Relaxed structures: Ba2PbB6O12

One point defect at a time was put into Ba2PbB6O12: O vacancy (next to 1 B); Pb-on-Ba antisite; Pb interstitial. The perfect cell has 42 atoms. Its lattice was held, and the atoms relaxed.

Ba2PbB6O12 (R-3), relaxed in r2SCAN+rVV10:
{"group": "R-3", "cell": {"a": 7.218, "c": 18.199}, "sites": [["B", "18f", 0.039, 0.2136, 0.5813], ["Ba", "6c", 0, 0, 0.206], ["O", "18f", 0.0065, 0.2638, 0.9072], ["O", "18f", 0.0374, 0.2072, 0.4153], ["Pb", "3a", 0, 0, 0]]}

A neutral O vacancy (next to 1 B) in Ba2PbB6O12 (R-3), 42-atom cell, relaxed in HSE06:
41
Lattice="3.6117 6.2557 0 -3.6117 6.2557 0 3.6117 -2.0852 12.7086" pbc="T T T"
Pb -3.332 6.17 0.121
B -1.063 5.224 1.401
O -1.42 3.888 1.538
O 0.298 5.499 1.515
O 0.857 3.176 1.616
B -0.491 2.831 1.698
B 1.302 4.504 1.662
O 2.585 4.742 1.863
O 2.7 7.864 1.933
Ba 0.007 8.401 2.589
Ba 3.497 6.269 3.957
O 1.671 2.063 4.566
O 0.92 6.733 4.573
O 0.865 10.001 4.559
B 0.857 3.093 4.713
O -0.938 5.246 4.699
B 0.428 5.511 4.689
B 2.166 10.199 4.69
O -0.528 2.897 4.792
O 1.298 4.418 4.773
Pb 3.607 2.089 6.447
O 4.524 5.201 7.894
B 1.417 0.245 7.985
B 3.164 4.912 7.995
O 2.283 5.999 7.98
B 2.717 7.325 8.01
O 4.099 7.542 7.983
O 2.722 0.448 8.077
O 2.694 3.68 8.106
O 1.883 8.349 8.082
Ba 0.034 4.163 8.945
Ba 3.673 2.066 10.246
O 5.363 4.095 10.753
O 1.058 2.527 11.012
B 4.582 5.13 10.955
O 0.979 5.807 11.012
O 5.036 6.455 11.018
O 3.195 4.946 11.064
B 2.285 5.996 11.071
O 2.807 7.296 11.12
B 4.176 7.553 11.058

A neutral O vacancy (next to 1 B) in Ba2PbB6O12 (R-3), 42-atom cell, relaxed in PBEsol:
41
Lattice="3.5958 6.228 0 -3.5958 6.228 0 3.5958 -2.076 12.4629" pbc="T T T"
Pb -3.345 6.171 0.11
B -1.076 5.238 1.437
O -1.442 3.892 1.544
O 0.299 5.499 1.518
O 0.847 3.154 1.568
B 1.3 4.487 1.632
B -0.511 2.82 1.659
O 2.596 4.712 1.817
O 2.654 7.813 1.858
Ba -0.009 8.346 2.492
Ba 3.493 6.23 3.871
O 1.681 2.027 4.443
O 0.923 6.723 4.477
O 0.833 9.946 4.471
B 0.862 3.065 4.587
O -0.947 5.227 4.631
B 0.426 5.492 4.592
B 2.144 10.143 4.593
O -0.53 2.861 4.661
O 1.307 4.396 4.654
Pb 3.583 2.075 6.295
O 4.518 5.16 7.786
O 2.261 5.974 7.825
O 4.096 7.522 7.836
B 1.429 0.24 7.862
B 3.147 4.88 7.866
B 2.705 7.304 7.857
O 1.874 8.341 7.919
O 2.744 0.436 7.956
O 2.663 3.644 7.975
Ba 0.037 4.14 8.752
Ba 3.662 2.059 10.053
O 5.374 4.057 10.598
O 1.068 2.543 10.78
B 4.582 5.101 10.766
O 0.954 5.779 10.782
B 2.271 5.966 10.843
O 5.036 6.433 10.827
B 4.165 7.535 10.835
O 3.186 4.91 10.853
O 2.788 7.276 10.88

A neutral O vacancy (next to 1 B) in Ba2PbB6O12 (R-3), 42-atom cell, relaxed in r2SCAN:
41
Lattice="3.615 6.2614 0 -3.615 6.2614 0 3.615 -2.0871 12.4461" pbc="T T T"
Pb -3.361 6.207 0.108
B -1.063 5.26 1.408
O 0.85 3.176 1.546
O -1.428 3.915 1.509
O 0.313 5.513 1.493
B -0.505 2.843 1.643
B 1.31 4.504 1.614
O 2.598 4.73 1.812
O 2.682 7.879 1.868
Ba -0.008 8.385 2.453
Ba 3.511 6.261 3.904
O 1.68 2.056 4.454
O 0.913 6.736 4.476
O 0.861 9.992 4.465
B 0.862 3.085 4.613
O -0.945 5.239 4.64
B 0.424 5.511 4.605
B 2.163 10.192 4.606
O -0.528 2.884 4.697
O 1.301 4.415 4.683
Pb 3.603 2.085 6.282
O 4.53 5.199 7.736
B 1.425 0.241 7.825
B 3.164 4.912 7.827
O 2.282 6.006 7.781
B 2.719 7.335 7.827
O 4.108 7.55 7.801
O 2.73 0.441 7.937
O 1.888 8.363 7.912
O 2.689 3.682 7.954
Ba 0.033 4.162 8.702
Ba 3.679 2.073 10.071
O 5.394 4.109 10.581
O 1.053 2.545 10.777
O 3.209 4.952 10.849
B 4.603 5.143 10.765
O 0.982 5.807 10.768
B 2.29 6 10.842
O 5.049 6.474 10.842
B 4.179 7.574 10.845
O 2.806 7.307 10.896

A neutral O vacancy (next to 1 B) in Ba2PbB6O12 (R-3), 42-atom cell, relaxed in r2SCAN+rVV10:
41
Lattice="3.6091 6.2512 0 -3.6091 6.2512 0 3.6091 -2.0837 12.1324" pbc="T T T"
Pb -3.369 6.215 0.102
B -1.062 5.267 1.391
O 0.321 5.505 1.447
O 0.84 3.164 1.451
O -1.433 3.92 1.459
B 1.31 4.488 1.548
B -0.516 2.841 1.574
O 2.597 4.702 1.756
O 2.659 7.869 1.804
Ba -0.018 8.355 2.321
Ba 3.509 6.242 3.838
O 1.674 2.045 4.32
O 0.855 9.969 4.347
O 0.91 6.719 4.358
B 0.858 3.072 4.504
B 0.422 5.497 4.511
B 2.154 10.168 4.508
O -0.531 2.869 4.596
O 1.299 4.4 4.594
O -0.948 5.226 4.569
Pb 3.587 2.078 6.105
O 4.523 5.185 7.523
O 2.276 6.001 7.537
B 1.426 0.238 7.619
B 3.155 4.905 7.614
B 2.716 7.329 7.603
O 4.107 7.54 7.57
O 1.889 8.357 7.712
O 2.728 0.433 7.759
O 2.676 3.68 7.768
Ba 0.033 4.156 8.431
Ba 3.679 2.076 9.86
O 5.402 4.108 10.351
O 1.055 2.55 10.492
B 4.608 5.14 10.538
O 0.987 5.8 10.477
O 3.213 4.948 10.613
B 2.292 5.994 10.582
O 5.051 6.472 10.63
O 2.806 7.302 10.65
B 4.179 7.571 10.595

A neutral Pb-on-Ba antisite in Ba2PbB6O12 (R-3), 42-atom cell, relaxed in HSE06:
{"group": "R3", "cell": {"a": 7.223, "c": 38.126}, "sites": [["B", "9b", 0.0376, 0.2122, 0.2101], ["B", "9b", 0.047, 0.2152, 0.7126], ["B", "9b", 0.1601, 0.7059, 0.4565], ["B", "9b", 0.1617, 0.7084, 0.9562], ["Ba", "3a", 0, 0, 0.4008], ["Ba", "3a", 0, 0, 0.5977], ["Ba", "3a", 0, 0, 0.8962], ["O", "9b", 0.0074, 0.2665, 0.5461], ["O", "9b", 0.0382, 0.2063, 0.7911], ["O", "9b", 0.0403, 0.2074, 0.2907], ["O", "9b", 0.077, 0.6697, 0.1201], ["O", "9b", 0.0776, 0.6687, 0.6206], ["O", "9b", 0.0839, 0.4139, 0.7153], ["O", "9b", 0.1634, 0.7027, 0.876], ["O", "9b", 0.1695, 0.7118, 0.3778], ["Pb", "3a", 0, 0, 0.0931], ["Pb", "3a", 0, 0, 0.4971], ["Pb", "3a", 0, 0, 0.9959]]}

A neutral Pb-on-Ba antisite in Ba2PbB6O12 (R-3), 42-atom cell, relaxed in PBEsol:
{"group": "R3", "cell": {"a": 7.192, "c": 37.389}, "sites": [["B", "9b", 0.031, 0.8197, 0.2106], ["B", "9b", 0.0401, 0.8254, 0.711], ["B", "9b", 0.159, 0.4519, 0.4566], ["B", "9b", 0.1623, 0.4503, 0.9542], ["Ba", "3a", 0, 0, 0.1023], ["Ba", "3a", 0, 0, 0.4002], ["Ba", "3a", 0, 0, 0.5989], ["O", "9b", 0.0084, 0.7466, 0.0465], ["O", "9b", 0.0174, 0.7416, 0.5469], ["O", "9b", 0.039, 0.8298, 0.7905], ["O", "9b", 0.0437, 0.833, 0.2889], ["O", "9b", 0.0802, 0.4053, 0.121], ["O", "9b", 0.0833, 0.4136, 0.6187], ["O", "9b", 0.1578, 0.461, 0.8761], ["O", "9b", 0.1629, 0.4576, 0.3766], ["Pb", "3a", 0, 0, 0.0013], ["Pb", "3a", 0, 0, 0.501], ["Pb", "3a", 0, 0, 0.9038]]}

A neutral Pb-on-Ba antisite in Ba2PbB6O12 (R-3), 42-atom cell, relaxed in r2SCAN:
{"group": "R3", "cell": {"a": 7.23, "c": 37.338}, "sites": [["B", "9b", 0.041, 0.2138, 0.2095], ["B", "9b", 0.046, 0.2155, 0.7119], ["B", "9b", 0.1535, 0.6967, 0.4567], ["B", "9b", 0.16, 0.707, 0.9563], ["Ba", "3a", 0, 0, 0.4004], ["Ba", "3a", 0, 0, 0.6006], ["Ba", "3a", 0, 0, 0.8965], ["O", "9b", 0.0042, 0.26, 0.5454], ["O", "9b", 0.0291, 0.2035, 0.7915], ["O", "9b", 0.0387, 0.2073, 0.2908], ["O", "9b", 0.0711, 0.6817, 0.1198], ["O", "9b", 0.0771, 0.6714, 0.6203], ["O", "9b", 0.0819, 0.414, 0.7148], ["O", "9b", 0.1651, 0.706, 0.8754], ["O", "9b", 0.1684, 0.7107, 0.3771], ["Pb", "3a", 0, 0, 0.0968], ["Pb", "3a", 0, 0, 0.499], ["Pb", "3a", 0, 0, 0.9986]]}

A neutral Pb-on-Ba antisite in Ba2PbB6O12 (R-3), 42-atom cell, relaxed in r2SCAN+rVV10:
{"group": "R3", "cell": {"a": 7.218, "c": 36.397}, "sites": [["B", "9b", 0.0273, 0.8182, 0.2093], ["B", "9b", 0.0398, 0.826, 0.7099], ["B", "9b", 0.1605, 0.4525, 0.4578], ["B", "9b", 0.1625, 0.4513, 0.9555], ["Ba", "3a", 0, 0, 0.1047], ["Ba", "3a", 0, 0, 0.3977], ["Ba", "3a", 0, 0, 0.6008], ["O", "9b", 0.0057, 0.7435, 0.0467], ["O", "9b", 0.0183, 0.7358, 0.5469], ["O", "9b", 0.0397, 0.8316, 0.7922], ["O", "9b", 0.0426, 0.8337, 0.2907], ["O", "9b", 0.0781, 0.4073, 0.1212], ["O", "9b", 0.0799, 0.4123, 0.6186], ["O", "9b", 0.1569, 0.4638, 0.8741], ["O", "9b", 0.164, 0.4592, 0.3749], ["Pb", "3a", 0, 0, 0.001], ["Pb", "3a", 0, 0, 0.5008], ["Pb", "3a", 0, 0, 0.9015]]}

A neutral Pb interstitial in Ba2PbB6O12 (R-3), 42-atom cell, relaxed in HSE06:
43
Lattice="3.6117 6.2557 0 -3.6117 6.2557 0 3.6117 -2.0852 12.7086" pbc="T T T"
Pb 3.609 6.258 -0.001
O -1.242 3.727 1.306
O 0.597 5.231 1.254
B -0.789 5.039 1.382
B 1.509 4.192 1.455
O -1.599 6.07 1.541
B -0.391 2.657 1.553
O 0.979 2.905 1.592
O 2.811 4.377 1.564
O 2.728 7.707 1.785
Ba 0.122 8.019 2.316
Ba 3.838 5.857 3.607
O -0.524 4.643 4.025
O 1.202 9.52 4.184
B -1.102 3.403 4.284
B 0.805 4.936 4.304
O 1.265 6.17 4.253
O 1.924 1.471 4.484
O -0.237 2.374 4.643
B 1.14 2.54 4.588
O 1.642 3.842 4.595
Pb -0.253 6.874 6.218
Pb 3.869 3.552 6.49
O 1.971 6.582 8.116
B 2.472 7.885 8.124
O 3.85 8.05 8.073
O 1.689 8.953 8.224
B 2.808 5.487 8.405
B 4.715 7.019 8.427
O 2.411 0.902 8.525
O 2.346 4.254 8.452
O 4.137 5.78 8.684
Ba -0.226 4.568 9.1
Ba 3.488 2.406 10.394
O 0.882 2.723 10.929
O 0.8 6.052 11.141
O 2.631 7.524 11.12
O 5.209 4.358 11.162
B 4.002 7.772 11.157
B 4.4 5.389 11.322
B 2.102 6.236 11.253
O 4.853 6.701 11.398
O 3.014 5.197 11.452

A neutral Pb interstitial in Ba2PbB6O12 (R-3), 42-atom cell, relaxed in PBEsol:
43
Lattice="3.5958 6.228 0 -3.5958 6.228 0 3.5958 -2.076 12.4629" pbc="T T T"
Pb 0 0 0
O 0.607 5.223 1.213
O -1.246 3.708 1.26
B 1.519 4.176 1.424
B -0.785 5.025 1.353
B -0.389 2.637 1.526
O 2.832 4.353 1.537
O -1.598 6.064 1.519
O 0.99 2.881 1.568
O 2.709 7.656 1.775
Ba 0.123 7.994 2.233
Ba 3.834 5.835 3.559
O -0.523 4.637 3.912
O 1.272 6.183 4.143
O 1.182 9.477 4.092
B -1.097 3.389 4.191
B 0.811 4.939 4.201
O 1.945 1.463 4.368
B 1.156 2.535 4.49
O 1.661 3.846 4.499
O -0.227 2.361 4.565
Pb -0.23 6.834 6.094
Pb 3.825 3.547 6.369
O 3.822 8.02 7.897
O 1.935 6.534 7.963
B 2.44 7.845 7.972
O 1.65 8.918 8.095
O 2.324 4.198 8.32
B 2.785 5.441 8.262
B 4.693 6.991 8.272
O 2.413 0.903 8.371
O 4.118 5.744 8.551
Ba -0.238 4.545 8.904
Ba 3.473 2.386 10.23
O 0.887 2.723 10.687
O 5.194 4.316 10.945
O 0.764 6.026 10.926
O 2.606 7.498 10.894
B 3.985 7.742 10.937
B 2.077 6.203 11.039
B 4.381 5.355 11.111
O 4.841 6.672 11.204
O 2.988 5.157 11.25

A neutral Pb interstitial in Ba2PbB6O12 (R-3), 42-atom cell, relaxed in r2SCAN:
43
Lattice="3.615 6.2614 0 -3.615 6.2614 0 3.615 -2.0871 12.4461" pbc="T T T"
Pb 0 0 0
O -1.241 3.731 1.232
O 0.602 5.24 1.184
B -0.789 5.046 1.329
B 1.516 4.2 1.398
B -0.39 2.661 1.5
O 0.985 2.909 1.537
O 2.821 4.381 1.523
O -1.599 6.075 1.507
O 2.733 7.721 1.762
Ba 0.119 8.043 2.196
Ba 3.85 5.863 3.567
O -0.523 4.642 3.905
O 1.258 6.192 4.129
O 1.209 9.514 4.082
B -1.098 3.399 4.188
B 0.806 4.952 4.184
O 1.945 1.487 4.369
B 1.155 2.552 4.488
O 1.655 3.861 4.48
O -0.224 2.381 4.572
Pb -0.24 6.88 6.085
Pb 3.857 3.554 6.362
O 3.839 8.054 7.877
O 1.961 6.573 7.968
B 2.46 7.882 7.961
O 1.67 8.948 8.078
O 2.358 4.243 8.317
B 2.81 5.482 8.262
B 4.714 7.036 8.258
O 2.406 0.922 8.363
O 4.14 5.792 8.539
Ba -0.235 4.572 8.879
Ba 3.496 2.394 10.251
O 0.881 2.716 10.684
O 5.214 4.361 10.939
O 0.794 6.055 10.924
O 2.629 7.528 10.91
B 4.004 7.776 10.945
B 2.098 6.237 11.047
B 4.403 5.39 11.116
O 4.855 6.705 11.212
O 3.012 5.197 11.26

A neutral Pb interstitial in Ba2PbB6O12 (R-3), 42-atom cell, relaxed in r2SCAN+rVV10:
43
Lattice="3.6091 6.2512 0 -3.6091 6.2512 0 3.6091 -2.0837 12.1324" pbc="T T T"
Pb -3.609 6.25 0
O 0.611 5.242 1.128
O -1.232 3.736 1.155
B 1.523 4.199 1.348
B -0.78 5.048 1.285
B -0.386 2.665 1.441
O 0.991 2.908 1.473
O 2.826 4.377 1.49
O -1.591 6.073 1.476
O 2.73 7.723 1.729
Ba 0.121 8.044 2.084
Ba 3.851 5.863 3.514
O -0.516 4.634 3.788
O 1.26 6.194 4.005
O 1.214 9.494 3.959
B -1.09 3.393 4.082
B 0.811 4.954 4.072
O 1.949 1.499 4.239
B 1.159 2.559 4.386
O 1.659 3.868 4.383
O -0.219 2.385 4.495
Pb -0.234 6.875 5.929
Pb 3.842 3.545 6.204
O 3.828 8.035 7.636
O 1.95 6.552 7.749
B 2.45 7.861 7.745
O 1.66 8.921 7.892
B 4.699 7.027 8.05
O 2.349 4.226 8.128
B 2.798 5.466 8.06
O 2.395 0.925 8.173
O 4.124 5.785 8.344
Ba -0.242 4.556 8.618
Ba 3.489 2.374 10.048
O 0.88 2.694 10.402
O 0.784 6.041 10.642
O 5.201 4.345 10.657
O 2.618 7.509 10.658
B 3.995 7.752 10.692
B 4.39 5.37 10.849
B 2.086 6.218 10.784
O 2.998 5.176 11.004
O 4.841 6.682 10.981
